Relaxed point defects in K3LiMo3Se5 (P-1)

Each is one defect in a periodic cell, named by the atoms that it adds and removes. Nearby atoms may have rearranged, and its site needn't be the most stable one. Unless it was free, the lattice is the bulk crystal's, which may come from another functional.

One Se vacancy (K18Li6Mo18Se29), relaxed in r2SCAN:
71
Lattice="4.5592 2.8521 -10.8614 8.6049 8.6936 -0.7155 29.9044 10.5504 -0.7317" pbc="T T T"
Mo 18.464 12.631 -11.252
Mo 25.607 13.214 -11.201
Mo 32.672 13.883 -11.2
Mo 19.907 10.462 -11.129
Mo 12.808 9.863 -11.045
Mo 27.172 11.133 -11.016
Se 22.83 13.897 -10.636
Se 29.957 14.607 -10.645
Li 17.207 9.109 -10.39
Li 24.39 9.779 -10.319
Se 26.3 15.495 -10.073
Se 33.433 16.087 -10.02
Se 7.142 4.65 -9.884
Mo 20.679 12.59 -9.785
Mo 27.855 13.231 -9.791
Se 22.018 10.351 -9.697
Se 41.434 21.142 -9.676
Se 14.925 9.751 -9.629
Se 10.589 6.202 -9.395
Mo 5.001 3.31 -8.995
Se 18.581 11.14 -9.021
Se 25.793 11.752 -8.914
K 35.882 17.458 -8.639
K 38.728 19.841 -8.589
K 13.081 7.583 -8.007
K 20.226 8.174 -7.993
K 24.464 14.449 -7.735
K 31.63 15.046 -7.679
Se 21.203 13.37 -7.204
Se 28.544 13.893 -7.235
K 8.874 5.091 -6.982
K 16.159 10.265 -6.786
K 23.268 10.908 -6.835
Se 5.595 4.089 -6.419
Se 37.634 18.128 -5.869
K 12.614 10.61 -5.507
K 19.848 11.163 -5.42
K 27.011 11.863 -5.423
K 34.261 17.039 -5.205
Se 14.626 8.14 -5.086
Se 21.899 8.701 -5.026
K 11.329 7.097 -4.612
K 18.715 7.616 -4.488
K 22.771 13.948 -4.28
K 30.07 14.461 -4.276
K 7.197 4.686 -3.61
Se 17.377 10.341 -3.3
Se 24.461 11.052 -3.313
Mo 38.076 18.867 -3.194
Se 32.588 15.911 -2.768
Se 21.026 11.707 -2.573
Se 28.142 12.418 -2.562
Se 1.657 1.031 -2.516
Mo 15.259 8.923 -2.53
Mo 22.418 9.519 -2.46
Se 16.709 6.698 -2.257
Se 35.923 17.523 -2.275
Se 9.631 6.08 -2.163
Li 25.802 13.01 -1.958
Li 32.853 13.382 -2.021
Se 5.327 2.508 -1.919
Se 13.111 7.61 -1.64
Se 20.278 8.169 -1.582
Mo 16.051 11.053 -1.185
Mo 23.143 11.698 -1.168
Li 10.16 3.754 -1.121
Mo 17.493 8.885 -1.059
Mo 30.243 12.307 -1.134
Mo 10.394 8.288 -0.988
Mo 24.611 9.556 -0.961
Li 5.042 4.792 -0.55
